Relaxed surfaces of Rb2AuCd (R3m)

Miller indices refer to the conventional cell with roughly a = 4.9 Å, c = 26.7 Å. A slab's termination, or an adsorbate's site, needn't be the most stable one. Unless it was free, the lattice is the bulk crystal's, which may come from another functional.

A (0001) slab (1 Au, 1 Cd and 2 Rb atoms), relaxed in RPBE:
4
Lattice="4.8662 0 0 -2.4331 4.2142 0 0 0 20.751" pbc="T T F"
Rb 0 0 7.852
Au 2.433 1.405 10.372
Cd 0 2.809 10.375
Rb 0 0 12.897

A (0001) slab with N added as an adsorbate (3 Au, 3 Cd, 1 N and 6 Rb atoms), relaxed in RPBE with the first 9 atoms held:
13
Lattice="0 8.4285 0 -7.2993 4.2142 0 0 0 20.751" pbc="T T F"
Rb 0 0 6.602
Rb -2.433 4.214 6.602
Rb -4.866 8.428 6.602
Au -2.433 1.405 9.122
Cd -4.866 2.809 9.125
Cd 0 2.809 9.125
Au -4.866 5.619 9.122
Au 0 5.619 9.122
Cd -2.433 7.024 9.125
Rb 0 0 11.473
Rb -2.433 4.214 12.07
Rb -4.866 8.428 12.07
N 0 0 14.009

A (0001) slab with N added as an adsorbate (3 Au, 3 Cd, 1 N and 6 Rb atoms), relaxed in RPBE with the first 9 atoms held:
13
Lattice="0 8.4285 0 -7.2993 4.2142 0 0 0 20.751" pbc="T T F"
Rb 0 0 6.602
Rb -2.433 4.214 6.602
Rb -4.866 8.428 6.602
Au -2.433 1.405 9.122
Cd -4.866 2.809 9.125
Cd 0 2.809 9.125
Au -4.866 5.619 9.122
Au 0 5.619 9.122
Cd -2.433 7.024 9.125
N -3.55 2.05 10.75
Rb -0.045 0.026 11.537
Rb -2.457 4.301 11.808
Rb -4.953 8.406 11.808

A (0001) slab (3 Au, 3 Cd and 6 Rb atoms), relaxed in RPBE with the first 9 atoms held:
12
Lattice="0 8.4285 0 -7.2993 4.2142 0 0 0 20.751" pbc="T T F"
Rb 0 0 6.602
Rb -2.433 4.214 6.602
Rb -4.866 8.428 6.602
Au -2.433 1.405 9.122
Cd -4.866 2.809 9.125
Cd 0 2.809 9.125
Au -4.866 5.619 9.122
Au 0 5.619 9.122
Cd -2.433 7.024 9.125
Rb 0 0 11.762
Rb -2.433 4.214 11.778
Rb -4.866 8.428 11.778

A (0001) slab with H added as an adsorbate (3 Au, 3 Cd, 1 H and 6 Rb atoms), relaxed in RPBE with the first 9 atoms held:
13
Lattice="0 8.4285 0 -7.2993 4.2142 0 0 0 20.751" pbc="T T F"
Rb 0 0 6.602
Rb -2.433 4.214 6.602
Rb -4.866 8.428 6.602
Au -2.433 1.405 9.122
Cd -4.866 2.809 9.125
Cd 0 2.809 9.125
Au -4.866 5.619 9.122
Au 0 5.619 9.122
Cd -2.433 7.024 9.125
Rb -2.433 4.436 11.819
Rb -4.674 8.318 11.819
Rb -0.192 8.317 11.819
H -2.433 7.024 12.915

A (0001) slab with H added as an adsorbate (3 Au, 3 Cd, 1 H and 6 Rb atoms), relaxed in RPBE with the first 9 atoms held:
13
Lattice="0 8.4285 0 -7.2993 4.2142 0 0 0 20.751" pbc="T T F"
Rb 0 0 6.602
Rb -2.433 4.214 6.602
Rb -4.866 8.428 6.602
Au -2.433 1.405 9.122
Cd -4.866 2.809 9.125
Cd 0 2.809 9.125
Au -4.866 5.619 9.122
Au 0 5.619 9.122
Cd -2.433 7.024 9.125
H -4.866 2.809 11.32
Rb -7.22 4.168 11.713
Rb -2.512 4.168 11.713
Rb -4.866 8.52 11.713

A (0001) slab with H added as an adsorbate (3 Au, 3 Cd, 1 H and 6 Rb atoms), relaxed in RPBE with the first 9 atoms held:
13
Lattice="0 8.4285 0 -7.2993 4.2142 0 0 0 20.751" pbc="T T F"
Rb 0 0 6.602
Rb -2.433 4.214 6.602
Rb -4.866 8.428 6.602
Au -2.433 1.405 9.122
Cd -4.866 2.809 9.125
Cd 0 2.809 9.125
Au -4.866 5.619 9.122
Au 0 5.619 9.122
Cd -2.433 7.024 9.125
Rb -7.076 4.343 11.863
Rb -2.657 4.343 11.863
Rb -4.866 8.17 11.863
H -4.866 5.619 13.121

A (0001) slab with CO added as an adsorbate (3 Au, 1 C, 3 Cd, 1 O and 6 Rb atoms), relaxed in RPBE with the first 9 atoms held:
14
Lattice="0 8.4285 0 -7.2993 4.2142 0 0 0 20.751" pbc="T T F"
Rb 0 0 6.602
Rb -2.433 4.214 6.602
Rb -4.866 8.428 6.602
Au -2.433 1.405 9.122
Cd -4.866 2.809 9.125
Cd 0 2.809 9.125
Au -4.866 5.619 9.122
Au 0 5.619 9.122
Cd -2.433 7.024 9.125
Rb -7.266 4.236 11.762
Rb -2.469 4.235 11.766
Rb -4.868 8.39 11.762
C -4.908 5.64 14.115
O -4.9 5.642 15.275

A (0001) slab with CO added as an adsorbate (3 Au, 1 C, 3 Cd, 1 O and 6 Rb atoms), relaxed in RPBE with the first 9 atoms held:
14
Lattice="0 8.4285 0 -7.2993 4.2142 0 0 0 20.751" pbc="T T F"
Rb 0 0 6.602
Rb -2.433 4.214 6.602
Rb -4.866 8.428 6.602
Au -2.433 1.405 9.122
Cd -4.866 2.809 9.125
Cd 0 2.809 9.125
Au -4.866 5.619 9.122
Au 0 5.619 9.122
Cd -2.433 7.024 9.125
Rb -7.271 4.198 11.766
Rb -2.462 4.198 11.766
Rb -4.866 8.461 11.766
C -4.866 2.809 14.143
O -4.866 2.809 15.303

A (0001) slab with Cl added as an adsorbate (3 Au, 3 Cd, 1 Cl and 6 Rb atoms), relaxed in RPBE with the first 9 atoms held:
13
Lattice="0 8.4285 0 -7.2993 4.2142 0 0 0 20.751" pbc="T T F"
Rb 0 0 6.602
Rb -2.433 4.214 6.602
Rb -4.866 8.428 6.602
Au -2.433 1.405 9.122
Cd -4.866 2.809 9.125
Cd 0 2.809 9.125
Au -4.866 5.619 9.122
Au 0 5.619 9.122
Cd -2.433 7.024 9.125
Rb -7.183 4.147 11.811
Rb -2.549 4.147 11.811
Rb -4.866 8.562 11.811
Cl -4.866 2.809 13.57

A (0001) slab with Cl added as an adsorbate (3 Au, 3 Cd, 1 Cl and 6 Rb atoms), relaxed in RPBE with the first 9 atoms held:
13
Lattice="0 8.4285 0 -7.2993 4.2142 0 0 0 20.751" pbc="T T F"
Rb 0 0 6.602
Rb -2.433 4.214 6.602
Rb -4.866 8.428 6.602
Au -2.433 1.405 9.122
Cd -4.866 2.809 9.125
Cd 0 2.809 9.125
Au -4.866 5.619 9.122
Au 0 5.619 9.122
Cd -2.433 7.024 9.125
Rb -2.549 4.278 11.847
Rb -4.869 8.297 11.847
Rb -7.182 4.282 11.85
Cl -4.863 5.621 13.63

A (0001) slab with OH added as an adsorbate (3 Au, 3 Cd, 1 H, 1 O and 6 Rb atoms), relaxed in RPBE with the first 9 atoms held:
14
Lattice="0 8.4285 0 -7.2993 4.2142 0 0 0 20.751" pbc="T T F"
Rb 0 0 6.602
Rb -2.433 4.214 6.602
Rb -4.866 8.428 6.602
Au -2.433 1.405 9.122
Cd -4.866 2.809 9.125
Cd 0 2.809 9.125
Au -4.866 5.619 9.122
Au 0 5.619 9.122
Cd -2.433 7.024 9.125
Rb -7.04 4.065 11.884
Rb -2.692 4.065 11.884
Rb -4.866 8.727 11.884
O -4.866 2.809 13.12
H -4.866 2.81 14.091

A (0001) slab with OH added as an adsorbate (3 Au, 3 Cd, 1 H, 1 O and 6 Rb atoms), relaxed in RPBE with the first 9 atoms held:
14
Lattice="0 8.4285 0 -7.2993 4.2142 0 0 0 20.751" pbc="T T F"
Rb 0 0 6.602
Rb -2.433 4.214 6.602
Rb -4.866 8.428 6.602
Au -2.433 1.405 9.122
Cd -4.866 2.809 9.125
Cd 0 2.809 9.125
Au -4.866 5.619 9.122
Au 0 5.619 9.122
Cd -2.433 7.024 9.125
Rb -7.026 4.372 11.905
Rb -2.708 4.373 11.907
Rb -4.867 8.113 11.905
O -4.869 5.62 13.2
H -4.87 5.621 14.171

A (0001) slab with CO2H added as an adsorbate (3 Au, 1 C, 3 Cd, 1 H, 2 O and 6 Rb atoms), relaxed in RPBE with the first 9 atoms held:
16
Lattice="0 8.4285 0 -7.2993 4.2142 0 0 0 20.751" pbc="T T F"
Rb 0 0 6.602
Rb -2.433 4.214 6.602
Rb -4.866 8.428 6.602
Au -2.433 1.405 9.122
Cd -4.866 2.809 9.125
Cd 0 2.809 9.125
Au -4.866 5.619 9.122
Au 0 5.619 9.122
Cd -2.433 7.024 9.125
Rb -4.929 8.609 11.801
Rb -7.184 12.5 11.792
Rb -2.518 4.161 11.85
C -4.801 2.826 13.564
O -5.844 10.686 13.946
O -4.002 3.377 14.601
H -4.452 3.182 15.461

A (0001) slab with CO2H added as an adsorbate (3 Au, 1 C, 3 Cd, 1 H, 2 O and 6 Rb atoms), relaxed in RPBE with the first 9 atoms held:
16
Lattice="0 8.4285 0 -7.2993 4.2142 0 0 0 20.751" pbc="T T F"
Rb 0 0 6.602
Rb -2.433 4.214 6.602
Rb -4.866 8.428 6.602
Au -2.433 1.405 9.122
Cd -4.866 2.809 9.125
Cd 0 2.809 9.125
Au -4.866 5.619 9.122
Au 0 5.619 9.122
Cd -2.433 7.024 9.125
Rb -2.513 4.19 11.817
Rb -4.898 8.517 11.817
Rb -7.154 12.553 11.803
O -4.986 11.233 13.16
C -4.028 2.586 13.933
O -4.22 9.735 14.602
H -3.458 9.667 15.203

A (0001) slab with CO2H added as an adsorbate (3 Au, 1 C, 3 Cd, 1 H, 2 O and 6 Rb atoms), relaxed in RPBE with the first 9 atoms held:
16
Lattice="0 8.4285 0 -7.2993 4.2142 0 0 0 20.751" pbc="T T F"
Rb 0 0 6.602
Rb -2.433 4.214 6.602
Rb -4.866 8.428 6.602
Au -2.433 1.405 9.122
Cd -4.866 2.809 9.125
Cd 0 2.809 9.125
Au -4.866 5.619 9.122
Au 0 5.619 9.122
Cd -2.433 7.024 9.125
Rb -4.852 8.323 11.809
Rb -0.016 8.321 11.808
Rb -2.432 4.453 11.852
O -3.562 6.61 13.681
O -1.291 6.599 13.685
C -2.427 6.756 14.234
H -2.427 7.043 15.32

A (0001) slab with CO2H added as an adsorbate (3 Au, 1 C, 3 Cd, 1 H, 2 O and 6 Rb atoms), relaxed in RPBE with the first 9 atoms held:
16
Lattice="0 8.4285 0 -7.2993 4.2142 0 0 0 20.751" pbc="T T F"
Rb 0 0 6.602
Rb -2.433 4.214 6.602
Rb -4.866 8.428 6.602
Au -2.433 1.405 9.122
Cd -4.866 2.809 9.125
Cd 0 2.809 9.125
Au -4.866 5.619 9.122
Au 0 5.619 9.122
Cd -2.433 7.024 9.125
Rb -7.156 4.387 11.792
Rb -4.945 8.221 11.79
Rb -2.524 4.266 11.935
O -4.601 5.459 13.528
O -6.554 6.598 13.739
C -5.532 6.005 14.205
H -5.438 5.956 15.322
